Relaxed point defects in Cu2In2Te3S (C2)

Each is one defect in a periodic cell, named by the atoms that it adds and removes. Nearby atoms may have rearranged, and its site needn't be the most stable one. Unless it was free, the lattice is the bulk crystal's, which may come from another functional.

S in place of one In atom (Cu12In11S7Te18, charge +1), relaxed in r2SCAN:
48
Lattice="4.0788 -9.0721 5.4135 4.0788 9.0721 5.4135 -5.3893 0 10.8754" pbc="T T T"
Te 1.31 -1.733 4.298
Te 1.195 4.426 4.253
Cu -0.713 -0.08 4.605
Te 4.067 1.581 5.426
Te 4.074 7.656 5.445
Cu 2.09 3.1 6.236
Cu 2.157 -3.106 6.343
Te 0.144 1.372 6.569
S 4.942 -6.252 7.162
In 4.662 -0.244 7.523
In 4.689 5.789 7.476
S 2.703 -1.763 8.127
S 2.746 4.26 8.113
S 2.598 -8.031 8.239
In 0.816 -6.443 8.77
In 0.769 -0.226 8.77
In 0.827 5.795 8.782
Te -1.444 -1.643 9.738
Te 5.33 1.347 9.745
Te -1.421 4.411 9.672
Cu 3.287 -3.067 9.908
Cu 3.386 3.054 9.942
Cu -3.4 0.014 9.969
Te 1.317 -4.521 10.816
Te 1.4 1.558 10.871
Te 1.358 7.581 10.903
Cu -0.525 3.089 11.738
Cu -0.603 -3.024 11.771
Cu 6.104 -0.095 11.821
Te -2.527 1.495 11.891
Te 4.165 -1.76 11.957
Te 4.201 4.361 12.048
In 1.99 -6.292 12.897
In 1.969 -0.29 12.933
In 1.963 5.768 12.966
S 0.055 -7.832 13.555
S -0.019 -1.754 13.57
S 0.007 4.264 13.607
In -1.912 -6.363 14.218
In -1.961 -0.191 14.201
In -1.938 5.812 14.255
Te 2.582 1.329 15.123
Cu 0.682 -2.988 15.361
Cu 0.65 3.025 15.403
Te -1.19 -4.498 16.317
Cu 3.466 0.014 17.171
Te 1.497 -1.654 17.451
Te 1.532 4.367 17.455

Te in place of one Cu atom (Cu11In12S6Te19, charge +1), loosely relaxed in r2SCAN:
48
Lattice="4.0788 -9.0721 5.4135 4.0788 9.0721 5.4135 -5.3893 0 10.8754" pbc="T T T"
Te -0.189 0.503 4.138
Te 1.491 -1.852 4.338
Te 1.257 4.392 4.301
Te 4.047 1.533 5.431
Cu 2.172 3.116 6.353
Cu 2.131 -3.197 6.483
Te 0.257 1.455 6.831
S 2.518 -7.426 7.534
In 4.784 -6.214 7.456
In 4.641 -0.343 7.451
In 4.646 5.772 7.455
S 2.743 -1.874 8.209
S 2.724 4.317 8.183
In 0.628 -6.251 8.761
In 0.791 -0.432 8.894
In 0.774 5.827 8.876
Te 5.24 1.348 9.576
Te -1.493 -1.735 9.735
Te -1.446 4.352 9.704
Cu 3.364 -3.066 10.037
Cu -3.414 -0.026 9.957
Cu 3.338 3.039 9.962
Te 1.374 1.556 10.841
Te 1.37 -4.529 10.865
Te 1.328 7.504 11.027
Cu 6.11 -0.048 11.533
Cu -0.589 -3.056 11.773
Cu -0.607 2.996 11.754
Te 4.217 -1.692 12.047
Te -2.554 1.329 11.975
Te 4.089 4.417 12.006
In 2.026 -0.234 12.92
In 1.886 -6.341 12.957
In 1.823 5.679 13.014
S 0.101 -1.772 13.516
S -0.016 -7.868 13.59
S -0.051 4.131 13.645
In -1.953 -6.33 14.235
In -1.805 -0.238 14.167
In -1.919 5.762 14.21
Te 2.624 1.302 15.175
Cu 0.704 -3.01 15.316
Cu 0.668 2.958 15.463
Te -1.274 -4.42 16.218
Te -1.315 7.612 16.276
Cu 3.465 -0.069 17.217
Te 1.498 -1.714 17.422
Te 1.505 4.379 17.455

Te in place of one In atom (Cu12In11S6Te19, charge +1), relaxed in r2SCAN:
48
Lattice="4.0788 -9.0721 5.4135 4.0788 9.0721 5.4135 -5.3893 0 10.8754" pbc="T T T"
Te 1.257 4.439 4.246
Te 1.283 -1.677 4.27
Cu -0.737 -0.098 4.655
Te 4.055 1.572 5.425
Cu 2.138 -3.045 6.307
Cu 2.087 3.084 6.265
Te 0.135 1.381 6.584
Te 4.543 -6.512 7.42
In 4.666 -0.247 7.515
In 4.693 5.79 7.485
S 2.72 -1.775 8.124
S 2.748 4.262 8.11
S 2.441 -8.084 8.313
In 0.687 -6.342 8.799
In 0.788 -0.242 8.767
In 0.824 5.79 8.766
Te -1.428 -1.656 9.71
Te 5.347 1.372 9.713
Te -1.418 4.409 9.676
Cu 3.321 -3.071 9.903
Cu 3.375 3.043 9.934
Cu -3.378 0.02 9.967
Te 1.353 -4.512 10.837
Te 1.408 1.56 10.863
Te 1.342 7.563 10.9
Cu -0.584 -3.019 11.747
Cu -0.511 3.096 11.726
Cu 6.143 -0.041 11.756
Te 4.201 -1.733 11.945
Te -2.413 1.391 11.936
Te 4.227 4.378 12.004
In 1.973 -6.308 12.921
In 2.003 -0.292 12.919
In 2.003 5.77 12.953
S 0.031 -1.773 13.549
S 0.036 -7.824 13.569
S 0.06 4.256 13.592
In -1.903 -6.298 14.202
In -1.892 -0.239 14.213
In -1.856 5.817 14.205
Te 2.565 1.321 15.132
Cu 0.733 -2.954 15.355
Cu 0.641 3.018 15.415
Te -1.236 -4.384 16.236
Te -1.297 7.638 16.301
Cu 3.472 0.019 17.176
Te 1.528 4.391 17.427
Te 1.511 -1.641 17.453

Cu in place of one S atom (Cu13In12S5Te18, charge +1), relaxed in r2SCAN:
48
Lattice="4.0788 -9.0721 5.4135 4.0788 9.0721 5.4135 -5.3893 0 10.8754" pbc="T T T"
Te 1.291 -1.673 4.249
Te 1.22 4.385 4.203
Cu -0.635 -0.194 4.881
Te 4.128 -4.507 5.516
Cu 2.136 -3.043 6.324
Cu 2.099 3.118 6.261
Te 0.152 1.442 6.634
In 4.656 -0.226 7.462
In 4.668 5.758 7.5
In 4.483 -6.524 7.563
Cu 2.728 -8.356 8.094
S 2.73 -1.754 8.131
S 2.73 4.254 8.135
In 0.987 -6.533 8.71
In 0.807 -0.224 8.808
In 0.796 5.764 8.783
Te 5.315 1.439 9.635
Te -1.433 -1.623 9.723
Te -1.454 4.403 9.708
Cu 3.314 -3.058 9.927
Cu -3.361 0.075 9.969
Cu 3.368 3.119 10.008
Te 1.321 -4.516 10.756
Te 1.405 1.599 10.887
Te 1.325 7.628 10.861
Cu 6.088 -0.253 11.33
Cu -0.599 -3.003 11.755
Cu -0.57 3.054 11.76
Te 4.154 -1.696 12.018
Te -2.57 1.429 12.009
Te 4.254 4.382 12.068
In 1.941 -6.236 12.896
In 1.958 -0.221 12.995
In 2.023 5.791 12.967
S 0.037 -7.797 13.568
S 0.034 -1.795 13.574
S 0.039 4.298 13.569
In -1.889 -0.22 14.155
In -1.943 5.792 14.176
In -1.863 -6.238 14.255
Te 2.644 1.427 15.136
Cu 0.664 -3.003 15.395
Cu 0.645 3.053 15.38
Te -1.331 1.597 16.257
Te -1.231 7.612 16.283
Cu 3.437 0.066 17.169
Te 1.507 -1.626 17.424
Te 1.526 4.398 17.44

Cu in place of one S atom (Cu13In12S5Te18, charge -1), loosely relaxed in r2SCAN:
48
Lattice="4.0788 -9.0721 5.4135 4.0788 9.0721 5.4135 -5.3893 0 10.8754" pbc="T T T"
Te 1.412 -1.726 4.293
Cu -0.474 -0.057 4.648
Te 3.922 1.612 5.412
Te 4.153 -4.718 5.689
Cu 2.003 3.207 6.282
Cu 2.216 -3.129 6.361
Te 0.121 1.437 6.63
In 4.687 -0.188 7.442
In 4.658 5.807 7.516
In 4.07 -7.447 7.578
S 2.784 -1.756 8.139
S 2.726 4.271 8.164
In 0.855 -6.533 8.849
In 0.835 -0.248 8.773
In 0.792 5.787 8.792
Te 5.169 -4.86 9.521
Te 5.351 1.453 9.634
Te -1.407 -1.612 9.686
Te -1.456 4.423 9.7
Cu 3.382 -3.056 9.928
Cu -3.298 0.118 9.964
Cu 3.368 3.115 10.041
Te 1.389 7.812 10.715
Te 1.324 -4.411 10.851
Te 1.416 1.557 10.873
Cu 6.426 -0.061 11.367
Cu -0.559 3.031 11.698
Cu -0.615 -2.974 11.793
Te 4.361 -1.5 12.084
Te -2.587 1.441 12.057
Te 4.208 4.416 12.099
In 1.92 -6.232 12.893
In 1.987 5.861 12.891
In 1.985 -0.194 13.043
S 0.004 4.317 13.495
S 0.016 -7.786 13.565
S 0.074 -1.808 13.626
Cu 5.941 0.227 13.748
In -1.838 -0.212 14.129
In -2.082 5.63 14.147
In -1.844 -6.164 14.28
Te 2.385 1.497 15.194
Cu 0.454 3.156 15.395
Cu 0.562 -3.073 15.482
Te -1.159 7.468 16.134
Cu 3.408 0.118 17.13
Te 1.514 -1.647 17.446
Te 1.493 4.426 17.449

Cu in place of one S atom (Cu13In12S5Te18, charge -3), loosely relaxed in r2SCAN:
48
Lattice="4.0788 -9.0721 5.4135 4.0788 9.0721 5.4135 -5.3893 0 10.8754" pbc="T T T"
In 0.376 2.018 2.56
Te 1.568 -1.77 4.347
Cu -0.097 0.108 4.526
Te 3.912 1.478 5.488
Te 4.249 -4.736 5.717
Cu 2.037 3.193 6.318
Cu 2.227 -3.265 6.408
Te 0.187 1.419 6.704
In 4.677 -0.332 7.483
In 4.686 5.836 7.582
S 2.71 -1.832 8.146
S 2.737 4.315 8.152
Cu 2.303 -8.377 8.317
In 0.861 5.933 8.812
In 0.755 -0.321 8.854
Te 5.198 -4.722 9.641
Te -1.455 -1.753 9.623
Te 5.302 1.444 9.597
Te -1.34 4.418 9.724
Cu 3.143 -3.161 9.943
Cu -3.299 0.016 9.97
Cu 3.369 3.119 10.025
Te 1.587 8.239 10.277
Te 1.191 -4.653 10.686
Te 1.415 1.557 10.901
Cu 5.991 -0.246 11.339
Cu -0.59 -3.008 11.746
Cu -0.587 3.037 11.824
Te 4.049 -1.762 11.92
Te -2.548 1.377 12.029
Te 3.964 4.674 11.962
In 1.295 5.969 12.583
In 1.957 -6.22 12.865
In 1.973 -0.242 13.04
S 0.066 -7.807 13.577
S 0.111 -1.894 13.616
In 4.778 2.6 13.637
S -0.204 4.051 13.832
In -1.766 -0.256 14.101
In -2.013 5.687 14.271
In -1.819 -6.228 14.35
Te 2.454 1.502 15.118
Cu 0.674 -3.081 15.53
Cu 0.469 2.962 15.67
Te -1.283 7.618 16.316
Cu 3.55 0.181 17.05
Te 1.651 -1.624 17.493
Te 1.503 4.406 17.541

Cu in place of one Te atom (Cu13In12S6Te17, charge +1), relaxed in r2SCAN:
48
Lattice="4.0788 -9.0721 5.4135 4.0788 9.0721 5.4135 -5.3893 0 10.8754" pbc="T T T"
In 0.965 2.49 1.882
Te 1.393 -1.605 4.215
Te 1.23 4.268 4.156
Cu -0.671 -0.044 4.51
Te 4.067 -4.527 5.489
Te 4.024 7.618 5.458
Cu 2.094 -2.994 6.315
Cu 2.122 3.04 6.285
Te 0.12 1.366 6.582
In 4.646 -0.24 7.447
In 4.654 5.784 7.549
S 2.857 -7.842 8.105
S 2.726 -1.787 8.153
S 2.704 4.237 8.158
In 0.901 -6.319 8.72
In 0.788 -0.237 8.767
In 0.75 5.713 8.863
Te 5.256 1.333 9.717
Cu -3.532 -0.108 9.82
Te -1.567 4.312 9.805
Cu 3.394 -3.064 9.926
Te -1.444 -1.577 9.852
Cu 3.335 3.052 10.013
Te 1.391 -4.484 10.845
Te 1.332 1.531 10.936
Te 1.402 7.614 10.87
Cu -2.345 1.278 11.636
Cu -0.57 -3.069 11.823
Cu 6.116 -0.005 11.806
Cu -0.535 3.047 11.789
Te 4.218 -1.759 12.031
Te 4.174 4.46 12.034
In 1.954 -6.319 12.927
In 2.013 -0.329 13
In 1.937 5.847 13.026
S -0.036 -7.787 13.586
S 0.015 -1.768 13.584
S 0.004 4.261 13.623
In -1.932 -0.012 13.872
In -1.97 5.788 14.232
In -2.008 -6.268 14.261
Te 2.704 1.392 15.103
Cu 0.554 -3.012 15.417
Cu 0.677 2.993 15.411
Te -1.329 1.564 16.223
Cu 3.492 0.017 17.167
Te 1.511 -1.643 17.439
Te 1.488 4.383 17.446

Cu in place of one Te atom (Cu13In12S6Te17, charge -1), loosely relaxed in r2SCAN:
48
Lattice="4.0788 -9.0721 5.4135 4.0788 9.0721 5.4135 -5.3893 0 10.8754" pbc="T T T"
In 0.983 2.079 1.365
Te 1.219 4.032 3.949
Te 1.489 -1.49 4.162
Cu -0.626 -0.038 4.497
Te 3.979 7.53 5.393
Te 4.049 -4.514 5.482
Te 4.07 1.563 5.467
Cu 2.091 3.099 6.244
Cu 2.121 -2.907 6.272
Te 0.102 -4.526 6.643
Te 0.117 1.376 6.603
In 4.668 -0.251 7.505
In 4.68 5.86 7.579
S 2.805 -7.904 8.088
S 2.736 4.266 8.145
S 2.737 -1.802 8.187
In 0.911 -6.342 8.68
In 0.812 -0.225 8.8
In 0.759 5.688 8.905
Te 5.313 1.357 9.736
Cu 3.447 -3.232 9.859
Te -1.477 4.192 9.867
Te -1.524 -1.363 9.955
Cu -3.76 0.182 10.036
Cu 3.39 3.096 10.017
Te 1.358 -4.508 10.833
Te 1.48 1.509 10.939
Te 1.441 7.612 10.882
Cu -2.066 1.004 11.549
Cu -0.573 -2.979 11.831
Cu 6.094 -0.082 11.788
Cu -0.452 2.917 11.869
Te 4.241 -1.875 12.005
In 1.927 -6.33 12.94
In 2.07 -0.411 12.979
In 1.932 5.918 13.118
S -0.086 -7.785 13.51
S 0.043 4.244 13.638
S 0.169 -1.874 13.673
In -1.633 0.091 13.854
In -1.98 -6.203 14.231
In -2.031 5.658 14.226
Te 2.698 1.37 15.064
Cu 0.681 2.974 15.442
Cu 0.675 -3.127 15.493
Cu 3.491 -0.025 17.106
Te 1.495 4.441 17.428
Te 1.524 -1.679 17.483

Cu in place of one Te atom (Cu13In12S6Te17, charge -3), loosely relaxed in r2SCAN:
48
Lattice="4.0788 -9.0721 5.4135 4.0788 9.0721 5.4135 -5.3893 0 10.8754" pbc="T T T"
In 0.904 2.166 1.531
Te 1.509 -1.416 4.123
Cu -0.7 -0.086 4.505
Te 3.913 7.535 5.349
Te 4.009 1.564 5.566
Cu 2.169 -2.882 6.196
Cu 1.998 3.123 6.234
Te 0.273 -4.619 6.432
Te 0.056 1.38 6.599
In 4.651 -0.321 7.511
In 4.674 5.932 7.567
S 2.748 -7.907 8.108
S 2.724 4.326 8.075
S 2.629 -1.761 8.159
In 0.876 -6.273 8.575
In 0.724 -0.14 8.883
In 0.778 5.744 8.975
Te 5.158 -4.953 9.403
Te 5.35 1.334 9.677
Cu 3.471 3.113 9.841
Cu 3.319 -3.149 9.858
Te -1.435 4.134 9.871
Cu -3.904 0.233 9.958
Te -1.601 -1.001 10.196
Te 1.245 -4.45 10.804
Te 1.595 1.6 10.932
Te 1.5 7.503 11.011
Cu -2.308 1.082 11.576
Cu 6.058 -0.067 11.779
Cu -0.64 -2.847 11.852
Cu -0.495 2.731 11.932
Te 4.207 -1.875 12.011
In 1.886 -6.266 12.902
In 2.073 -0.355 12.958
S -0.13 -7.738 13.439
In 2.095 5.647 13.561
S 0.173 -1.797 13.703
S -0.196 4.047 13.684
In -1.576 0.29 13.839
In -1.988 -6.153 14.21
In -2.08 5.592 14.214
Te 2.696 1.397 15.063
Cu 0.755 -3.14 15.459
Cu 0.615 2.921 15.498
Te -1.268 -4.482 16.318
Cu 3.553 -0.063 17.051
Te 1.467 4.494 17.406
Te 1.54 -1.695 17.48

Cu in place of one In atom (Cu13In11S6Te18, charge -2), relaxed in r2SCAN:
48
Lattice="4.0788 -9.0721 5.4135 4.0788 9.0721 5.4135 -5.3893 0 10.8754" pbc="T T T"
Te 1.182 4.254 4.116
Te 1.275 -1.665 4.281
Cu -0.706 0.03 4.483
Te 4.05 1.55 5.387
Te 4.065 7.617 5.401
Te 4.147 -4.596 5.594
Cu 2.171 -3.067 6.297
Cu 2.075 3.094 6.252
Te 0.122 1.38 6.579
Cu 4.556 -6.344 7.527
In 4.669 -0.247 7.476
In 4.66 5.813 7.5
S 2.844 -7.763 8.091
S 2.728 -1.79 8.132
S 2.721 4.265 8.122
In 0.89 -6.371 8.728
In 0.786 -0.253 8.766
In 0.777 5.795 8.76
Te -1.463 -1.629 9.721
Te 5.334 1.378 9.667
Te -1.448 4.4 9.714
Cu 3.407 -3.07 9.921
Cu -3.4 0.095 10.039
Cu 3.347 3.037 9.961
Te 1.362 -4.494 10.834
Te 1.347 1.57 10.87
Te 1.395 7.612 10.858
Cu -0.606 -3.009 11.766
Cu 6.181 0.041 11.765
Cu -0.694 2.986 11.791
Te 4.206 -1.66 11.972
Te 4.204 4.399 12.016
Te -2.783 1.508 12.099
In 1.96 -6.295 12.935
In 1.971 -0.274 12.942
In 1.96 5.774 12.961
S 0.015 -7.811 13.579
S 0.031 -1.791 13.599
S 0.009 4.258 13.576
In -1.947 -0.204 14.079
In -1.874 -6.216 14.32
In -2.01 5.725 14.255
Te 2.654 1.383 15.104
Cu 0.585 -3.06 15.436
Cu 0.652 3.028 15.398
Cu 3.48 0.017 17.169
Te 1.518 -1.664 17.453
Te 1.5 4.389 17.46

Cu in place of one In atom (Cu13In11S6Te18, charge -1, atomic moments summing to 0.8 μB), loosely relaxed in r2SCAN:
48
Lattice="4.0788 -9.0721 5.4135 4.0788 9.0721 5.4135 -5.3893 0 10.8754" pbc="T T T"
Te 1.193 4.237 4.115
Te 1.276 -1.672 4.28
Cu -0.7 0.024 4.479
Te 4.061 7.614 5.403
Te 4.136 -4.588 5.586
Cu 2.161 -3.059 6.31
Cu 2.086 3.079 6.253
Te 0.123 1.379 6.575
Cu 4.551 -6.327 7.509
In 4.67 -0.242 7.481
In 4.663 5.801 7.498
S 2.867 -7.781 8.074
S 2.729 -1.789 8.141
S 2.712 4.264 8.121
In 0.902 -6.374 8.718
In 0.78 -0.242 8.767
In 0.775 5.8 8.773
Te -1.463 -1.625 9.739
Te 5.313 1.378 9.679
Te -1.468 4.4 9.717
Cu 3.411 -3.082 9.915
Cu 3.337 3.045 9.965
Cu -3.405 0.084 10.05
Te 1.371 -4.498 10.826
Te 1.337 1.576 10.877
Te 1.396 7.622 10.862
Cu -0.596 -3.016 11.766
Cu 6.172 0.03 11.762
Cu -0.692 2.989 11.787
Te 4.209 -1.674 11.965
Te 4.207 4.403 12.016
Te -2.776 1.512 12.097
In 1.957 -6.302 12.936
In 1.976 -0.271 12.941
In 1.957 5.787 12.964
S 0.011 -7.815 13.591
S 0.022 -1.782 13.591
S 0.006 4.262 13.571
In -1.948 -0.199 14.111
In -2.009 5.74 14.245
In -1.891 -6.227 14.317
Te 2.669 1.385 15.101
Cu 0.575 -3.053 15.425
Cu 0.669 3.03 15.383
Te -1.319 1.56 16.269
Cu 3.479 0.019 17.174
Te 1.512 -1.659 17.444
Te 1.511 4.382 17.457

In in place of one S atom (Cu12In13S5Te18, charge +1), relaxed in r2SCAN:
48
Lattice="4.0788 -9.0721 5.4135 4.0788 9.0721 5.4135 -5.3893 0 10.8754" pbc="T T T"
Te 1.358 -1.778 4.246
Te 1.245 4.446 4.28
Cu -0.586 -0.481 5.144
Cu 2.131 3.053 6.265
Cu 2.147 -3.073 6.351
Te 0.133 1.412 6.619
In 4.632 -0.243 7.466
In 4.647 5.718 7.46
In 4.217 -6.236 7.647
In 2.669 -8.97 8.145
S 2.701 -1.769 8.129
S 2.703 4.236 8.132
In 1.211 -6.218 8.638
In 0.78 -0.24 8.817
In 0.764 5.719 8.826
Te -1.474 -1.592 9.749
Te 5.271 1.414 9.669
Te -1.504 4.387 9.723
Cu 3.282 -3.053 9.91
Cu -3.395 0.105 10.011
Cu 3.278 3.073 10.006
Te 1.285 -4.422 10.852
Te 1.311 1.597 10.896
Te 1.251 7.52 10.985
Cu 5.985 -0.495 11.136
Cu -0.661 -2.936 11.791
Cu -0.718 2.995 11.781
Te 4.036 -1.787 12.042
Te 4.175 4.445 12
Te -2.829 1.494 12.087
In 1.919 -6.257 12.899
In 1.969 -0.151 13.02
In 1.962 5.722 13.076
S 0.013 -7.807 13.578
S 0.006 -1.685 13.567
S 0.012 4.184 13.585
In -1.95 -0.156 14.144
In -1.937 5.731 14.085
In -1.893 -6.26 14.27
Te 2.865 1.505 15.066
Cu 0.68 -2.93 15.34
Cu 0.741 2.99 15.388
Te -1.231 7.523 16.181
Te -1.243 -4.429 16.304
Te -1.286 1.587 16.261
Cu 3.414 0.116 17.14
Te 1.499 -1.592 17.395
Te 1.528 4.382 17.443

In in place of one S atom (Cu12In13S5Te18, charge +3), relaxed in r2SCAN:
48
Lattice="4.0788 -9.0721 5.4135 4.0788 9.0721 5.4135 -5.3893 0 10.8754" pbc="T T T"
Te 1.289 -1.742 4.243
Te 1.213 4.402 4.247
Cu -0.647 -0.381 5.018
Te 4.007 1.585 5.396
Te 4.099 -4.451 5.457
Cu 2.066 3.085 6.278
Cu 2.104 -3.061 6.363
Te 0.116 1.41 6.605
In 4.726 -6.348 7.459
In 4.631 -0.232 7.47
In 4.64 5.71 7.483
In 2.687 -8.396 8.13
S 2.705 -1.756 8.137
S 2.708 4.209 8.148
In 0.672 -6.342 8.83
In 0.783 -0.228 8.807
In 0.777 5.716 8.809
Te -1.448 -1.642 9.72
Te 5.309 1.405 9.666
Te -1.483 4.376 9.718
Cu 3.292 -3.062 9.916
Cu -3.359 0.061 9.964
Cu 3.351 3.067 10.007
Te 1.301 -4.456 10.833
Te 1.4 1.58 10.886
Te 1.229 7.592 10.893
Cu 6.049 -0.405 11.233
Cu -0.545 3.055 11.748
Cu -0.647 -2.989 11.761
Te 4.111 -1.747 12.046
Te -2.473 1.384 11.976
Te 4.201 4.396 12.03
In 1.92 -6.266 12.913
In 1.919 -0.235 12.986
In 1.973 5.783 12.989
S 0.018 -7.818 13.583
S 0.01 -1.809 13.576
S 0.014 4.271 13.576
In -1.884 -6.262 14.247
In -1.898 -0.235 14.176
In -1.945 5.785 14.164
Te 2.498 1.376 15.193
Cu 0.668 -3.007 15.379
Cu 0.57 3.053 15.403
Te -1.199 7.582 16.267
Cu 3.383 0.054 17.211
Te 1.467 -1.653 17.424
Te 1.519 4.38 17.432

In in place of one S atom (Cu12In13S5Te18, charge -1), loosely relaxed in r2SCAN:
48
Lattice="4.0788 -9.0721 5.4135 4.0788 9.0721 5.4135 -5.3893 0 10.8754" pbc="T T T"
Te 1.233 4.426 4.237
Te 1.42 -1.802 4.299
Cu -0.565 -0.5 5.082
Te 3.965 1.576 5.45
Cu 2.05 3.113 6.296
Cu 2.192 -3.141 6.385
Te 0.086 1.422 6.596
In 4.638 -0.241 7.495
In 4.63 5.801 7.488
In 4.492 -6.495 7.587
S 2.7 -1.775 8.131
S 2.709 4.282 8.142
In 2.687 -8.651 8.15
In 0.925 -6.48 8.728
In 0.776 -0.235 8.786
In 0.779 5.802 8.783
Te -1.463 -1.616 9.703
Te 5.329 1.416 9.685
Te -1.444 4.415 9.69
Cu 3.227 -3.118 9.889
Cu -3.351 0.126 9.988
Cu 3.385 3.125 9.981
Te 1.212 -4.465 10.811
Te 1.457 1.583 10.828
Te 1.237 7.582 10.96
Cu 5.99 -0.492 11.213
Cu -0.513 3.038 11.685
Cu -0.661 -2.949 11.785
Te 3.991 -1.793 11.977
Te -2.495 1.464 12.009
Te 4.179 4.422 12.056
In 1.899 -6.216 12.879
In 1.945 -0.163 13.019
In 1.952 5.738 12.997
S 0.01 -7.777 13.583
S 0.013 -1.724 13.58
S 0.009 4.211 13.566
In -1.919 -0.17 14.14
In -1.93 5.736 14.153
In -1.883 -6.214 14.274
Te 2.518 1.474 15.155
Cu 0.666 -2.981 15.358
Cu 0.531 3.046 15.45
Te -1.218 7.571 16.191
Te -1.192 -4.495 16.358
Cu 3.358 0.128 17.181
Te 1.479 -1.627 17.436
Te 1.468 4.42 17.458

In in place of one S atom (Cu12In13S5Te18, charge +2, atomic moments summing to 0.7 μB), relaxed in r2SCAN:
48
Lattice="4.0788 -9.0721 5.4135 4.0788 9.0721 5.4135 -5.3893 0 10.8754" pbc="T T T"
Te 1.209 4.389 4.232
Te 1.319 -1.749 4.254
Cu -0.628 -0.403 5.018
Te 3.977 1.582 5.414
Te 4.116 -4.47 5.463
Cu 2.051 3.092 6.284
Cu 2.123 -3.076 6.369
Te 0.104 1.407 6.607
In 4.749 -6.421 7.45
In 4.631 -0.234 7.473
In 4.64 5.721 7.487
In 2.693 -8.339 8.133
S 2.703 -1.755 8.137
S 2.711 4.22 8.148
In 0.643 -6.42 8.838
In 0.78 -0.23 8.807
In 0.778 5.727 8.797
Te -1.446 -1.644 9.709
Te 5.317 1.407 9.665
Te -1.477 4.387 9.712
Cu 3.286 -3.068 9.908
Cu -3.356 0.07 9.955
Cu 3.369 3.086 10.011
Te 1.291 -4.477 10.813
Te 1.428 1.587 10.87
Te 1.233 7.599 10.889
Cu 6.043 -0.408 11.241
Cu -0.516 3.076 11.738
Cu -0.63 -2.992 11.756
Te 4.095 -1.749 12.029
Te -2.417 1.384 11.963
Te 4.206 4.391 12.054
In 1.916 -6.258 12.906
In 1.913 -0.23 12.984
In 1.98 5.779 12.979
S 0.015 -7.81 13.577
S 0.012 -1.807 13.576
S 0.011 4.285 13.576
In -1.885 -6.257 14.249
In -1.888 -0.227 14.172
In -1.956 5.782 14.183
Te 2.426 1.38 15.199
Cu 0.661 -3.005 15.388
Cu 0.524 3.079 15.421
Te -1.203 7.593 16.272
Cu 3.372 0.063 17.208
Te 1.464 -1.654 17.444
Te 1.512 4.391 17.439

In in place of one Te atom (Cu12In13S6Te17, charge +1), loosely relaxed in r2SCAN:
48
Lattice="4.0788 -9.0721 5.4135 4.0788 9.0721 5.4135 -5.3893 0 10.8754" pbc="T T T"
Te 1.318 -1.525 4.207
Te 1.202 4.264 4.16
Cu -0.724 0.014 4.53
Te 3.959 -4.407 5.424
Te 4.042 1.545 5.392
Te 4.063 7.614 5.428
Cu 2.019 -2.897 6.284
Cu 2.101 3.056 6.287
Te 0.112 1.385 6.598
In 4.734 -6.444 7.243
In 4.644 -0.226 7.485
In 4.676 5.816 7.563
S 2.725 -7.848 8.124
S 2.711 -1.772 8.147
S 2.725 4.253 8.135
In 0.802 -6.307 8.728
In 0.801 -0.219 8.765
In 0.788 5.74 8.855
Cu -3.516 -0.133 9.713
Te 5.293 1.337 9.733
Te -1.426 -1.594 9.84
Te -1.488 4.289 9.788
Cu 3.379 -3.06 9.909
Cu 3.371 3.06 9.975
Te 1.381 -4.48 10.821
Te 1.446 1.5 10.926
Te 1.384 7.635 10.878
In -2.384 1.248 11.726
Cu -0.352 3.103 11.72
Cu -0.574 -3.071 11.83
Cu 6.14 -0.038 11.782
Te 4.253 -1.779 12.014
Te 4.167 4.476 12.008
In 1.948 -6.304 12.906
In 2.055 -0.37 13.009
In 1.931 5.836 13.003
S -0.049 -7.761 13.537
S 0.183 -1.934 13.644
S 0.008 4.25 13.623
In -1.708 -0.243 14.023
In -1.99 5.762 14.239
In -2.003 -6.245 14.253
Te 2.643 1.372 15.121
Cu 0.642 2.993 15.429
Cu 0.658 -3.107 15.519
Cu 3.462 -0.004 17.167
Te 1.484 4.397 17.44
Te 1.504 -1.657 17.477

In in place of one Te atom (Cu12In13S6Te17, charge +3), relaxed in r2SCAN:
48
Lattice="4.0788 -9.0721 5.4135 4.0788 9.0721 5.4135 -5.3893 0 10.8754" pbc="T T T"
Te 1.315 -1.75 4.269
Te 1.243 4.343 4.26
Cu -0.702 -0.057 4.576
In 4.07 -4.087 5.406
Te 4.077 7.608 5.411
Cu 2.104 2.987 6.363
Cu 1.945 -2.864 6.468
Te 0.147 1.321 6.577
In 4.578 -6.372 7.536
In 4.691 -0.201 7.502
In 4.65 5.738 7.451
S 2.693 4.268 8.142
S 2.701 -7.94 8.168
S 2.784 -1.773 8.205
In 0.782 -6.359 8.805
In 0.793 -0.245 8.808
In 0.735 5.799 8.767
Te -1.419 -1.672 9.712
Te 5.387 1.371 9.726
Te -1.514 4.342 9.717
Cu -3.388 -0.04 9.948
Cu 3.379 3.002 9.906
Cu 3.39 -3.075 9.987
Te 1.382 -4.512 10.843
Te 1.38 7.598 10.849
Te 1.385 1.604 10.851
Cu -0.619 -3.078 11.71
Cu 6.155 -0.041 11.748
Cu -0.607 3.002 11.788
Te 4.184 -1.668 11.988
Te -2.627 1.382 11.969
Te 4.279 4.342 11.979
In 1.985 -6.351 12.891
In 1.969 -0.25 12.894
In 2.027 5.797 12.934
S 0.073 -7.936 13.527
S -0.029 -1.773 13.491
S 0.068 4.27 13.556
In -1.821 -6.385 14.154
In -1.93 -0.193 14.197
In -1.889 5.741 14.246
Te 2.62 1.319 15.122
Cu 0.81 -2.867 15.227
Cu 0.669 2.991 15.332
Te -1.308 1.592 16.288
Cu 3.47 -0.056 17.127
Te 1.448 -1.751 17.424
Te 1.523 4.342 17.439
